Relaxed structures from a DFT study of the intrinsic stacking fault on (111) in a random zinc-blende Ga0.25Al0.75Sb alloy

They can include metastable forms and reference structures, such as a clean host or a free molecule. Learned potentials proposed many of the starting structures, and made any amorphous part.

The alloy (54 Al, 18 Ga and 72 Sb atoms), relaxed in r2SCAN:
144
Lattice="13.0839 -7.554 0 0 15.108 0 2.1806 1.259 21.3989" pbc="T T T"
Al 8.725 -2.526 0.431
Al 13.089 -2.519 0.432
Al 2.179 1.261 0.427
Al 6.544 1.259 0.426
Al 10.908 1.26 0.432
Al 4.366 5.044 0.434
Al 8.723 5.049 0.441
Al 13.078 5.04 0.439
Ga 2.193 8.816 0.439
Ga 6.54 8.811 0.442
Ga 10.896 8.81 0.436
Al 4.363 12.579 0.435
Sb 8.724 -2.522 3.104
Sb 13.092 -2.519 3.104
Sb 2.188 1.26 3.102
Sb 6.544 1.258 3.102
Sb 10.902 1.26 3.105
Sb 4.374 5.04 3.107
Sb 8.716 5.047 3.114
Sb 13.069 5.044 3.11
Sb 2.188 8.818 3.1
Sb 6.532 8.807 3.103
Sb 10.898 8.804 3.098
Sb 4.358 12.58 3.109
Al 13.083 -5.043 3.993
Al 6.541 -1.263 4
Al 10.906 -1.261 3.999
Al 4.367 2.523 4.004
Al 8.722 2.525 4.007
Al 13.084 2.523 3.996
Al 2.193 6.298 4.001
Ga 6.542 6.302 4.003
Ga 10.891 6.298 3.998
Ga 4.364 10.064 3.993
Al 8.716 10.064 3.998
Al 2.175 13.847 4.002
Sb 13.075 -5.041 6.677
Sb 10.904 -1.259 6.682
Sb 6.544 -1.25 6.682
Sb 4.362 2.533 6.688
Sb 8.724 2.533 6.69
Sb 13.092 2.514 6.68
Sb 2.195 6.289 6.686
Sb 6.543 6.297 6.681
Sb 10.892 6.29 6.673
Sb 4.372 10.064 6.671
Sb 8.71 10.063 6.683
Sb 2.177 13.85 6.685
Al 8.719 -2.522 7.58
Al 13.09 -2.521 7.577
Al 2.179 1.266 7.58
Al 6.543 1.272 7.584
Al 10.908 1.264 7.584
Ga 4.375 5.045 7.585
Ga 8.717 5.048 7.58
Al 13.075 5.032 7.581
Al 2.191 8.809 7.581
Ga 6.539 8.803 7.579
Al 10.894 8.804 7.581
Al 4.366 12.587 7.574
Sb 8.725 -2.524 10.263
Sb 13.087 -2.522 10.259
Sb 2.18 1.261 10.263
Sb 6.545 1.261 10.266
Sb 10.913 1.263 10.268
Sb 4.375 5.048 10.258
Sb 8.722 5.048 10.255
Sb 13.067 5.033 10.269
Sb 2.168 8.821 10.266
Sb 6.538 8.804 10.254
Sb 10.907 8.796 10.266
Sb 4.36 12.588 10.258
Ga 6.552 6.3 11.148
Al 13.083 -5.038 11.16
Al 6.542 -1.261 11.154
Al 10.907 -1.261 11.157
Al 4.362 2.526 11.152
Al 8.727 2.526 11.152
Ga 13.079 2.524 11.159
Al 2.182 6.297 11.152
Ga 10.893 6.29 11.161
Al 4.357 10.068 11.152
Al 8.725 10.058 11.152
Al 2.174 13.846 11.153
Sb 13.087 -5.024 13.833
Sb 6.541 -1.258 13.826
Sb 10.901 -1.27 13.829
Sb 4.351 2.528 13.824
Sb 8.718 2.517 13.824
Sb 13.083 2.514 13.817
Sb 2.185 6.287 13.826
Sb 6.555 6.301 13.813
Sb 10.895 6.299 13.821
Sb 4.365 10.068 13.824
Sb 8.732 10.067 13.826
Sb 2.179 13.853 13.825
Ga 10.905 -3.782 14.712
Al 4.36 0.007 14.719
Al 8.723 -0.002 14.719
Al 13.083 -0.008 14.716
Ga 2.179 3.781 14.718
Al 6.537 3.782 14.714
Al 10.9 3.774 14.709
Al 4.367 7.547 14.713
Ga 8.725 7.557 14.706
Al 13.078 7.561 14.713
Al 2.18 11.33 14.708
Al 6.547 11.329 14.715
Sb 10.901 -3.775 17.371
Sb 4.368 0.004 17.392
Sb 8.718 0.008 17.393
Sb 13.074 0.006 17.391
Sb 2.186 3.785 17.378
Sb 6.533 3.773 17.389
Sb 10.9 3.766 17.384
Sb 4.362 7.54 17.387
Sb 8.721 7.548 17.372
Sb 13.082 7.552 17.385
Sb 2.18 11.329 17.381
Sb 6.54 11.33 17.384
Al 8.722 -2.519 18.276
Al 13.083 -2.518 18.269
Al 2.182 1.265 18.272
Ga 6.542 1.263 18.276
Ga 10.896 1.258 18.274
Ga 4.361 5.03 18.272
Al 8.719 5.03 18.272
Al 13.081 5.031 18.275
Al 2.182 8.811 18.278
Al 6.542 8.81 18.272
Al 10.899 8.817 18.267
Al 4.361 12.589 18.278
Sb 8.725 -2.531 20.949
Sb 13.089 -2.529 20.945
Sb 2.17 1.265 20.945
Sb 6.542 1.254 20.937
Sb 10.909 1.255 20.934
Sb 4.367 5.039 20.935
Sb 8.727 5.043 20.944
Sb 13.081 5.04 20.946
Sb 6.548 8.823 20.947
Sb 10.898 8.827 20.945
Sb 2.196 8.818 20.95
Sb 4.358 12.584 20.95

The alloy (54 Al, 18 Ga and 72 Sb atoms), relaxed in r2SCAN:
144
Lattice="13.0839 -7.554 0 0 15.108 0 -2.1806 1.259 21.399" pbc="T T T"
Al 8.723 -2.525 0.431
Al 2.175 1.261 0.428
Al 6.54 1.259 0.425
Al 10.906 1.26 0.433
Al 0.002 5.035 0.431
Al 4.361 5.043 0.434
Al 8.72 5.049 0.441
Ga 2.19 8.815 0.437
Ga 6.537 8.812 0.443
Ga 10.894 8.81 0.436
Al -0.008 12.593 0.44
Al 4.36 12.579 0.434
Sb 8.726 -2.519 3.103
Sb 2.187 1.262 3.102
Sb 6.543 1.257 3.101
Sb 10.905 1.258 3.105
Sb 0.009 5.035 3.104
Sb 4.37 5.039 3.107
Sb 8.718 5.047 3.113
Sb 2.187 8.817 3.099
Sb 6.531 8.808 3.103
Sb 10.902 8.805 3.098
Sb -0.013 12.596 3.111
Sb 4.359 12.58 3.108
Al 6.541 -1.264 4
Al 10.91 -1.262 4.003
Al 0.001 2.515 3.999
Al 4.367 2.522 4.006
Al 8.723 2.521 4.002
Al 2.19 6.299 4.004
Ga 6.539 6.3 3.997
Ga 10.894 6.299 3.996
Al 0.003 10.074 4.001
Ga 4.358 10.064 3.993
Al 8.718 10.066 3.992
Al 2.177 13.848 4
Sb 6.543 -1.257 6.682
Sb 10.918 -1.266 6.687
Sb 2.18 -1.249 6.682
Sb -0.001 2.533 6.684
Sb 4.364 2.534 6.69
Sb 8.73 2.513 6.684
Sb 2.184 6.296 6.692
Sb 6.53 6.289 6.673
Sb 10.9 6.295 6.672
Sb 0.014 10.063 6.686
Sb 4.35 10.064 6.671
Sb 8.715 10.067 6.676
Al 10.901 -6.291 7.575
Al 8.728 -2.521 7.577
Al 2.181 1.273 7.583
Al 6.545 1.265 7.586
Al 10.914 1.254 7.586
Ga 0.013 5.042 7.589
Ga 4.358 5.046 7.586
Al 8.715 5.034 7.576
Ga 2.187 8.804 7.585
Al 6.532 8.805 7.575
Al 0.002 12.588 7.574
Al 4.358 12.586 7.574
Sb 8.724 -2.522 10.259
Sb 2.183 1.262 10.264
Sb 6.55 1.264 10.27
Sb 10.89 1.265 10.269
Sb 0.013 5.046 10.261
Sb 4.362 5.047 10.259
Sb 8.706 5.033 10.266
Sb 2.18 8.806 10.258
Sb 6.545 8.798 10.262
Sb 10.901 8.812 10.259
Sb -0.004 12.589 10.258
Sb 4.362 12.584 10.259
Ga 2.19 6.299 11.148
Al 6.544 -1.262 11.156
Al 10.903 -1.258 11.155
Al -0.002 2.524 11.152
Al 4.364 2.525 11.154
Ga 8.718 2.525 11.158
Ga 6.533 6.292 11.159
Al 10.895 6.292 11.155
Al -0.004 10.069 11.151
Al 4.366 10.06 11.154
Al 8.721 10.07 11.158
Al 2.18 13.847 11.152
Sb 8.725 -5.025 13.832
Sb 2.179 -1.258 13.825
Sb 6.539 -1.271 13.829
Sb 10.906 -1.268 13.828
Sb -0.011 2.527 13.824
Sb 4.357 2.517 13.825
Sb 8.721 2.515 13.817
Sb 2.193 6.301 13.813
Sb 6.533 6.299 13.82
Sb 10.9 6.299 13.826
Sb 0.003 10.069 13.824
Sb 4.371 10.067 13.828
Ga 10.902 -3.774 14.718
Al -0.001 0.006 14.718
Al 4.361 -0.002 14.72
Al 8.72 -0.008 14.716
Al 2.176 3.781 14.714
Al 6.538 3.775 14.709
Al 10.903 3.776 14.708
Al 0.006 7.547 14.713
Ga 4.364 7.557 14.705
Al 8.716 7.561 14.714
Al 2.186 11.329 14.714
Ga 6.545 11.326 14.712
Sb 6.544 -3.775 17.371
Sb 10.912 -3.77 17.378
Sb 0.011 0.004 17.392
Sb 4.36 0.008 17.394
Sb 8.716 0.007 17.391
Sb 2.175 3.773 17.389
Sb 6.543 3.767 17.383
Sb 10.906 3.775 17.381
Sb 0.004 7.541 17.387
Sb 4.364 7.548 17.371
Sb 8.724 7.552 17.385
Sb 2.182 11.33 17.384
Al 10.907 -6.289 18.272
Al 4.363 -2.519 18.275
Al 8.724 -2.517 18.27
Ga 2.183 1.263 18.276
Ga 6.537 1.259 18.274
Al 10.907 1.257 18.278
Ga 0.002 5.03 18.27
Al 4.361 5.03 18.272
Al 8.722 5.031 18.275
Al 2.184 8.81 18.272
Al 6.54 8.817 18.267
Al 0.002 12.589 18.278
Sb 8.723 -2.528 20.945
Sb 2.176 1.254 20.937
Sb 6.544 1.256 20.934
Sb 10.915 1.264 20.95
Sb 0.001 5.039 20.933
Sb 4.362 5.043 20.944
Sb 8.716 5.04 20.947
Sb 2.184 8.823 20.946
Sb 6.533 8.827 20.946
Sb 10.89 8.819 20.945
Sb 4.361 12.577 20.948
Sb -0.007 12.584 20.95

The alloy (54 Al, 18 Ga and 72 Sb atoms), relaxed in r2SCAN:
144
Lattice="13.0839 -7.554 0 0 15.108 0 0 -2.518 21.399" pbc="T T T"
Ga 10.895 -6.3 0.436
Al 4.361 -2.531 0.435
Al 8.723 -2.528 0.431
Al 2.177 1.258 0.426
Al 6.542 1.256 0.424
Al 10.907 1.258 0.432
Al 0.003 5.032 0.432
Al 4.364 5.04 0.435
Al 8.722 5.046 0.441
Al 13.078 5.036 0.439
Ga 2.191 8.813 0.439
Ga 6.538 8.809 0.443
Sb 10.901 -6.301 3.098
Sb 4.359 -2.523 3.109
Sb 8.723 -2.518 3.103
Sb 2.189 1.262 3.1
Sb 6.542 1.258 3.1
Sb 10.903 1.26 3.104
Sb 0.008 5.034 3.105
Sb 4.372 5.037 3.108
Sb 8.717 5.045 3.114
Sb 13.072 5.044 3.11
Sb 2.186 8.818 3.1
Sb 6.532 8.807 3.103
Al 8.718 -5.04 3.994
Al 2.176 -1.256 4.004
Al 6.542 -1.259 4.005
Al 10.907 -1.261 3.999
Al 0.004 2.511 3.999
Al 4.368 2.519 4.007
Al 8.719 2.52 4.005
Al 2.192 6.297 4.002
Ga 6.539 6.3 3.999
Ga 10.894 6.299 3.993
Al -0.001 10.077 3.999
Ga 4.361 10.069 3.987
Sb 8.722 -5.035 6.678
Sb 10.911 -1.263 6.682
Sb 2.18 -1.241 6.687
Sb 6.545 -1.242 6.689
Sb 0.013 2.51 6.684
Sb 4.364 2.518 6.695
Sb 8.711 2.508 6.688
Sb 2.194 6.288 6.687
Sb 6.53 6.289 6.675
Sb 10.895 6.293 6.667
Sb -0.001 10.07 6.683
Sb 4.36 10.08 6.664
Al 10.906 -6.299 7.573
Al 4.362 -2.507 7.575
Al 8.726 -2.513 7.583
Ga 2.192 1.268 7.591
Ga 6.536 1.268 7.595
Al 10.898 1.255 7.587
Al 0.009 5.03 7.584
Ga 4.366 5.027 7.584
Al 8.715 5.029 7.574
Al 13.081 5.043 7.573
Al 2.188 8.812 7.576
Al 6.535 8.811 7.57
Sb 10.903 -6.3 10.257
Sb 4.364 -2.517 10.259
Sb 8.731 -2.514 10.268
Sb 13.07 -2.512 10.268
Sb 2.192 1.271 10.262
Sb 6.542 1.27 10.265
Sb 10.89 1.254 10.273
Sb 4.361 5.028 10.257
Sb 8.727 5.021 10.261
Sb 13.082 5.037 10.258
Sb 2.181 8.812 10.26
Sb 6.541 8.807 10.256
Al 2.18 -1.254 11.149
Al 8.724 -5.039 11.154
Al 13.082 -5.036 11.154
Al 6.545 -1.254 11.153
Ga 10.898 -1.255 11.16
Ga 4.37 2.523 11.151
Ga 8.715 2.515 11.16
Al 13.079 2.517 11.154
Al 2.177 6.291 11.151
Al 6.547 6.283 11.152
Al 10.902 6.293 11.159
Al 4.363 10.072 11.154
Sb 8.72 -5.049 13.827
Sb 2.171 -1.251 13.823
Sb 6.537 -1.262 13.825
Sb 10.901 -1.264 13.818
Sb 0.003 2.509 13.828
Sb 4.373 2.524 13.815
Sb 8.714 2.523 13.821
Sb 13.082 2.522 13.826
Sb 2.184 6.291 13.823
Sb 6.552 6.291 13.826
Sb 10.906 6.306 13.832
Sb 4.361 10.073 13.826
Al 6.543 -3.78 14.72
Al 10.9 -3.786 14.716
Ga -0.001 0.004 14.718
Al 4.356 0.004 14.714
Al 8.718 -0.002 14.709
Al 2.186 3.771 14.713
Ga 6.545 3.781 14.705
Al 10.898 3.784 14.713
Ga 8.725 7.549 14.712
Al -0.001 7.553 14.708
Al 4.366 7.552 14.714
Al 2.18 11.338 14.719
Sb 6.539 -3.766 17.394
Sb 10.894 -3.767 17.391
Sb 0.007 0.01 17.377
Sb 4.353 -0.001 17.389
Sb 8.721 -0.007 17.383
Sb 2.183 3.767 17.387
Sb 6.542 3.775 17.371
Sb 10.903 3.778 17.385
Sb 0.001 7.555 17.381
Sb 4.361 7.555 17.383
Sb 8.723 7.559 17.371
Sb 2.19 11.338 17.392
Al 10.903 -6.292 18.269
Ga 4.363 -2.512 18.275
Ga 8.716 -2.516 18.274
Ga 2.182 1.255 18.27
Al 6.54 1.256 18.271
Al 10.901 1.256 18.275
Al 0.002 5.036 18.278
Al 4.363 5.035 18.273
Al 8.72 5.042 18.267
Al 2.182 8.814 18.278
Al 6.542 8.814 18.276
Al 0.002 12.598 18.272
Sb 10.906 -6.308 20.945
Sb 4.359 -2.526 20.936
Sb 8.726 -2.524 20.934
Sb 2.184 1.259 20.934
Sb 6.545 1.263 20.943
Sb 10.899 1.26 20.946
Sb 4.366 5.042 20.948
Sb 8.716 5.046 20.946
Sb 13.072 5.039 20.945
Sb 6.543 8.797 20.949
Sb 0.014 5.038 20.951
Sb 2.176 8.803 20.951

The alloy (54 Al, 18 Ga and 72 Sb atoms), relaxed in r2SCAN:
144
Lattice="13.0839 -7.554 0 0 15.108 0 -2.1806 1.259 21.399" pbc="T T T"
Al 8.725 -2.527 0.433
Al 2.18 1.259 0.43
Al 6.542 1.257 0.428
Al 10.907 1.259 0.436
Al 0.006 5.034 0.435
Al 4.365 5.042 0.434
Al 8.723 5.048 0.445
Ga 2.192 8.813 0.442
Ga 6.54 8.809 0.447
Ga 10.898 8.809 0.441
Al -0.005 12.591 0.442
Al 4.362 12.575 0.438
Sb 8.723 -2.518 3.105
Sb 2.187 1.261 3.105
Sb 6.54 1.258 3.104
Sb 10.898 1.263 3.109
Sb 0.005 5.037 3.108
Sb 4.371 5.04 3.107
Sb 8.716 5.05 3.119
Sb 2.184 8.819 3.103
Sb 6.531 8.808 3.108
Sb 10.902 8.807 3.103
Sb -0.016 12.599 3.113
Sb 4.358 12.577 3.112
Al 6.539 -1.263 3.998
Al 10.905 -1.258 3.998
Al 0.005 2.516 3.996
Al 4.366 2.525 4.003
Al 8.715 2.526 4.002
Al 2.192 6.299 3.998
Ga 6.537 6.301 4.001
Ga 10.893 6.301 3.996
Al -0.002 10.077 3.995
Ga 4.36 10.061 3.993
Al 8.718 10.067 3.991
Al 2.176 13.847 3.998
Sb 8.727 -5.039 6.664
Sb 2.184 -1.26 6.668
Sb 6.542 -1.259 6.669
Sb 10.905 -1.254 6.67
Sb 0.014 2.526 6.67
Sb 4.364 2.528 6.677
Sb 8.709 2.526 6.673
Sb 2.19 6.292 6.672
Sb 6.534 6.292 6.663
Sb 10.902 6.3 6.659
Sb -0.002 10.067 6.668
Sb 4.362 10.052 6.659
Al 10.908 -3.775 7.562
Al 0.003 0.003 7.56
Al 4.362 0.004 7.566
Al 8.72 0.006 7.569
Ga 2.191 3.786 7.564
Ga 6.536 3.787 7.565
Al 10.897 3.779 7.56
Al 0.008 7.549 7.571
Ga 4.364 7.541 7.559
Al 8.716 7.551 7.562
Al 2.184 11.323 7.559
Al 6.54 11.324 7.557
Sb 6.541 -3.775 10.242
Sb 10.896 -3.775 10.244
Sb 4.361 0.003 10.246
Sb 2.181 3.787 10.238
Sb 6.55 3.785 10.241
Sb 10.9 3.771 10.246
Sb 4.366 7.542 10.237
Sb 8.709 7.55 10.249
Sb 2.184 11.326 10.244
Sb -0.006 15.108 10.244
Sb 8.725 0.013 10.252
Sb 0.015 7.545 10.253
Al 2.179 -1.259 11.142
Al 6.543 -1.255 11.148
Al 10.908 -1.257 11.15
Al -0.004 2.525 11.139
Al 4.364 2.527 11.137
Ga 8.72 2.527 11.139
Ga 2.196 6.292 11.141
Ga 6.536 6.29 11.142
Al 10.893 6.291 11.146
Al 0.002 10.065 11.145
Al 4.367 10.063 11.144
Al 8.717 10.072 11.149
Sb 8.724 -5.021 13.835
Sb 6.538 -1.272 13.832
Sb 10.906 -1.268 13.833
Sb -0.012 2.527 13.824
Sb 4.356 2.515 13.821
Sb 8.719 2.515 13.812
Sb 2.197 6.3 13.817
Sb 6.534 6.3 13.818
Sb 10.898 6.299 13.828
Sb 0.002 10.068 13.827
Sb 4.375 10.066 13.829
Sb 2.177 13.849 13.826
Ga 10.902 -3.773 14.726
Al -0.003 0.007 14.721
Al 4.359 -0.002 14.722
Al 8.719 -0.006 14.718
Al 2.175 3.78 14.717
Al 6.536 3.775 14.709
Al 10.9 3.776 14.712
Al 0.008 7.546 14.717
Ga 4.366 7.556 14.713
Al 8.714 7.563 14.716
Al 2.186 11.327 14.717
Ga 6.544 11.326 14.722
Sb 6.542 -3.773 17.379
Sb 10.91 -3.769 17.384
Sb 0.008 0.004 17.395
Sb 4.358 0.009 17.397
Sb 8.713 0.009 17.393
Sb 2.173 3.773 17.392
Sb 6.541 3.767 17.384
Sb 10.903 3.776 17.384
Sb 0.003 7.542 17.39
Sb 4.363 7.549 17.377
Sb 8.721 7.553 17.388
Sb 2.18 11.331 17.386
Al 10.906 -6.289 18.276
Al 4.36 -2.518 18.279
Al 8.723 -2.515 18.273
Ga 2.181 1.263 18.279
Ga 6.535 1.26 18.276
Al 10.906 1.257 18.281
Ga 0.002 5.03 18.274
Al 4.36 5.03 18.274
Al 8.719 5.031 18.278
Al 2.183 8.811 18.275
Al 6.54 8.818 18.273
Al 0 12.589 18.28
Sb 8.728 -2.53 20.949
Sb 2.18 1.25 20.94
Sb 6.547 1.254 20.937
Sb 0.005 5.036 20.936
Sb 4.367 5.041 20.946
Sb 8.719 5.038 20.95
Sb 2.187 8.821 20.95
Sb 10.894 8.817 20.949
Sb 10.918 1.263 20.954
Sb 6.538 8.825 20.951
Sb -0.004 12.581 20.952
Sb 4.364 12.574 20.952

The alloy (54 Al, 18 Ga and 72 Sb atoms), relaxed in r2SCAN:
144
Lattice="13.0839 -7.554 0 0 15.108 0 0 -2.518 21.3992" pbc="T T T"
Ga 10.897 -6.297 0.441
Al 4.361 -2.53 0.438
Al 8.723 -2.525 0.433
Al 2.178 1.262 0.43
Al 6.541 1.259 0.427
Al 10.906 1.262 0.435
Al 0.004 5.036 0.434
Al 4.364 5.044 0.435
Al 13.078 5.039 0.441
Al 8.721 5.05 0.445
Ga 2.191 8.815 0.442
Ga 6.539 8.811 0.448
Sb 10.904 -6.304 3.103
Sb 4.36 -2.533 3.112
Sb 8.724 -2.521 3.105
Sb 2.188 1.257 3.105
Sb 6.542 1.254 3.103
Sb 10.9 1.259 3.109
Sb 0.007 5.034 3.107
Sb 4.373 5.038 3.107
Sb 8.718 5.047 3.118
Sb 13.071 5.041 3.112
Sb 2.186 8.815 3.104
Sb 6.533 8.804 3.108
Al 8.72 -5.044 3.992
Al 2.178 -1.263 3.999
Al 6.54 -1.265 4
Al 10.906 -1.261 3.997
Al 0.006 2.514 3.997
Al 4.367 2.522 4
Al 8.717 2.523 4.003
Al 2.193 6.295 4
Ga 6.539 6.298 4.002
Ga 10.895 6.298 3.994
Al -0.001 10.075 3.996
Ga 4.361 10.059 3.991
Sb 8.727 -5.036 6.664
Sb 2.185 -1.259 6.669
Sb 6.541 -1.257 6.671
Sb 10.903 -1.255 6.669
Sb 0.013 2.527 6.671
Sb 4.364 2.526 6.674
Sb 8.709 2.526 6.674
Sb 13.08 2.515 6.668
Sb 2.188 6.291 6.674
Sb 6.534 6.289 6.665
Sb 10.903 6.299 6.656
Sb 4.362 10.056 6.656
Al 6.54 -3.782 7.556
Al 10.909 -3.772 7.567
Al 0.002 0.004 7.559
Al 4.362 0.007 7.571
Al 8.722 0.006 7.571
Ga 2.193 3.78 7.565
Ga 6.533 3.781 7.564
Al 10.896 3.781 7.563
Ga 4.363 7.545 7.553
Al 0.002 7.55 7.57
Al 8.72 7.552 7.557
Al 2.182 11.325 7.558
Sb 13.077 -7.555 10.242
Sb 6.541 -3.772 10.24
Sb 2.194 3.768 10.239
Sb 6.544 3.768 10.241
Sb 10.89 3.776 10.25
Sb 4.364 7.551 10.23
Sb 8.723 7.556 10.242
Sb 2.178 11.331 10.242
Sb 10.904 -3.764 10.251
Sb 4.362 0.01 10.253
Sb 8.732 0.006 10.256
Sb 13.078 -0.007 10.252
Al 8.721 -5.032 11.146
Al 2.177 -1.253 11.144
Al 6.545 -1.252 11.147
Ga 10.902 -1.253 11.149
Al 0.004 2.519 11.142
Ga 4.371 2.521 11.142
Ga 8.717 2.517 11.146
Al 13.076 2.516 11.144
Al 2.185 6.288 11.135
Al 6.545 6.289 11.139
Al 4.362 10.07 11.137
Al 10.898 6.296 11.151
Sb 8.718 -5.049 13.83
Sb 2.167 -1.251 13.827
Sb 6.536 -1.264 13.828
Sb 10.901 -1.263 13.818
Sb 0.003 2.509 13.828
Sb 4.375 2.525 13.818
Sb 8.715 2.524 13.82
Sb 13.08 2.521 13.827
Sb 2.185 6.289 13.82
Sb 6.555 6.29 13.826
Sb 10.905 6.31 13.836
Sb 4.359 10.07 13.822
Ga 13.082 -7.549 14.727
Al 6.54 -3.782 14.725
Al 10.9 -3.786 14.719
Al 4.355 0.003 14.717
Al 8.718 -0.001 14.711
Al 2.187 3.769 14.717
Ga 6.546 3.78 14.712
Al 10.897 3.785 14.717
Al 4.367 7.55 14.715
Ga 8.724 7.55 14.721
Al 0.001 7.552 14.71
Al 2.179 11.335 14.721
Sb 6.538 -3.77 17.398
Sb 10.894 -3.77 17.394
Sb 0.007 0.009 17.384
Sb 4.353 -0.004 17.392
Sb 8.722 -0.01 17.385
Sb 2.183 3.765 17.39
Sb 6.543 3.772 17.377
Sb 10.903 3.776 17.388
Sb 0.001 7.552 17.383
Sb 4.361 7.553 17.385
Sb 8.723 7.557 17.378
Sb 2.19 11.334 17.395
Al 10.903 -6.293 18.275
Ga 4.362 -2.513 18.279
Ga 8.716 -2.517 18.276
Ga 2.183 1.254 18.274
Al 6.54 1.253 18.274
Al 10.901 1.254 18.278
Al 0.002 5.035 18.281
Al 4.363 5.034 18.275
Al 8.72 5.041 18.273
Al 2.182 8.811 18.281
Al 6.541 8.812 18.28
Al 0.003 12.596 18.275
Sb 10.906 -6.304 20.95
Sb 4.359 -2.523 20.94
Sb 8.726 -2.52 20.936
Sb 2.184 1.263 20.937
Sb 6.545 1.267 20.946
Sb 10.898 1.265 20.95
Sb 4.366 5.048 20.949
Sb 13.073 5.043 20.948
Sb 0.012 5.043 20.953
Sb 8.717 5.051 20.951
Sb 2.176 8.807 20.953
Sb 6.543 8.8 20.953

The alloy (54 Al, 18 Ga and 72 Sb atoms), relaxed in r2SCAN:
144
Lattice="13.0839 -7.554 0 0 15.108 0 2.1806 1.259 21.3993" pbc="T T T"
Al 8.722 -2.528 0.433
Al 13.087 -2.52 0.435
Al 2.177 1.259 0.43
Al 6.54 1.257 0.427
Al 10.904 1.259 0.435
Al 4.362 5.042 0.435
Al 8.72 5.048 0.445
Al 13.076 5.037 0.441
Ga 2.19 8.813 0.441
Ga 6.537 8.81 0.448
Ga 10.896 8.809 0.441
Al 4.359 12.576 0.438
Sb 8.727 -2.519 3.106
Sb 13.094 -2.517 3.108
Sb 2.191 1.26 3.105
Sb 6.545 1.258 3.104
Sb 10.901 1.263 3.109
Sb 4.374 5.041 3.107
Sb 13.073 5.045 3.112
Sb 8.72 5.05 3.118
Sb 2.188 8.819 3.103
Sb 6.535 8.809 3.108
Sb 10.905 8.807 3.103
Sb 4.361 12.578 3.112
Al 13.091 -5.039 3.995
Al 6.542 -1.264 3.997
Al 10.908 -1.259 3.997
Al 4.369 2.524 4.001
Al 8.719 2.526 4.004
Al 13.084 2.523 3.994
Al 2.194 6.299 4
Ga 6.54 6.301 3.999
Ga 10.897 6.301 3.994
Ga 4.362 10.062 3.993
Al 8.721 10.066 3.993
Al 2.179 13.847 4
Sb 13.095 -5.031 6.669
Sb 6.54 -1.26 6.668
Sb 10.905 -1.255 6.669
Sb 4.364 2.526 6.674
Sb 8.71 2.528 6.676
Sb 13.081 2.515 6.666
Sb 2.189 6.293 6.674
Sb 6.535 6.293 6.662
Sb 10.902 6.3 6.657
Sb 4.36 10.054 6.659
Sb 8.726 10.068 6.667
Sb 2.181 13.847 6.671
Al 10.908 -3.775 7.564
Al 4.36 0.003 7.567
Al 8.719 0.004 7.565
Al 13.088 0 7.57
Ga 2.189 3.782 7.557
Ga 6.533 3.789 7.562
Al 10.901 3.784 7.562
Ga 4.366 7.543 7.557
Al 8.719 7.548 7.562
Al 13.083 7.556 7.566
Al 2.18 11.322 7.561
Al 6.539 11.323 7.558
Sb 10.901 -3.774 10.246
Sb 4.356 0 10.248
Sb 8.723 0.006 10.246
Sb 2.175 3.777 10.231
Sb 6.543 3.79 10.237
Sb 4.377 7.545 10.234
Sb 8.725 7.541 10.25
Sb 2.177 11.322 10.246
Sb 6.542 11.328 10.244
Sb 13.086 0.012 10.253
Sb 10.914 3.786 10.25
Sb 13.068 7.549 10.252
Al 13.081 -5.034 11.145
Al 6.542 -1.258 11.144
Al 10.904 -1.254 11.149
Al 4.358 2.527 11.135
Al 8.726 2.529 11.139
Ga 13.084 2.524 11.146
Al 2.188 6.295 11.137
Ga 6.55 6.294 11.141
Al 4.363 10.062 11.14
Al 8.725 10.064 11.147
Al 2.171 13.844 11.145
Ga 10.897 6.291 11.155
Sb 13.088 -5.021 13.832
Sb 6.54 -1.259 13.827
Sb 10.9 -1.271 13.833
Sb 4.349 2.528 13.821
Sb 8.716 2.515 13.823
Sb 13.082 2.514 13.816
Sb 2.186 6.285 13.824
Sb 6.555 6.3 13.817
Sb 10.895 6.301 13.826
Sb 4.363 10.066 13.824
Sb 8.735 10.068 13.832
Sb 2.176 13.852 13.828
Ga 10.908 -3.781 14.722
Al 4.358 0.007 14.719
Al 8.722 -0.002 14.724
Al 13.084 -0.009 14.717
Ga 2.18 3.782 14.725
Al 6.536 3.78 14.717
Al 10.898 3.774 14.711
Al 4.368 7.546 14.717
Ga 8.725 7.557 14.713
Al 13.078 7.564 14.718
Al 2.18 11.329 14.712
Al 6.546 11.328 14.717
Sb 10.905 -3.773 17.379
Sb 4.37 0.005 17.394
Sb 8.719 0.009 17.397
Sb 13.076 0.008 17.393
Sb 2.189 3.786 17.383
Sb 6.534 3.773 17.391
Sb 10.902 3.767 17.385
Sb 4.363 7.541 17.391
Sb 8.724 7.549 17.378
Sb 13.084 7.555 17.389
Sb 2.182 11.33 17.385
Sb 6.541 11.331 17.386
Al 8.722 -2.518 18.279
Al 13.085 -2.515 18.274
Al 2.184 1.266 18.276
Ga 6.542 1.263 18.279
Ga 10.897 1.259 18.276
Ga 4.363 5.03 18.274
Al 8.721 5.029 18.274
Al 13.081 5.032 18.277
Al 2.183 8.812 18.282
Al 6.543 8.811 18.275
Al 10.901 8.818 18.273
Al 4.362 12.59 18.28
Sb 13.085 -2.53 20.949
Sb 2.168 1.263 20.948
Sb 6.538 1.25 20.94
Sb 10.905 1.253 20.936
Sb 4.363 5.036 20.937
Sb 8.724 5.04 20.946
Sb 13.077 5.038 20.949
Sb 6.545 8.821 20.95
Sb 8.722 -2.534 20.952
Sb 2.191 8.817 20.954
Sb 10.896 8.825 20.952
Sb 4.354 12.581 20.953
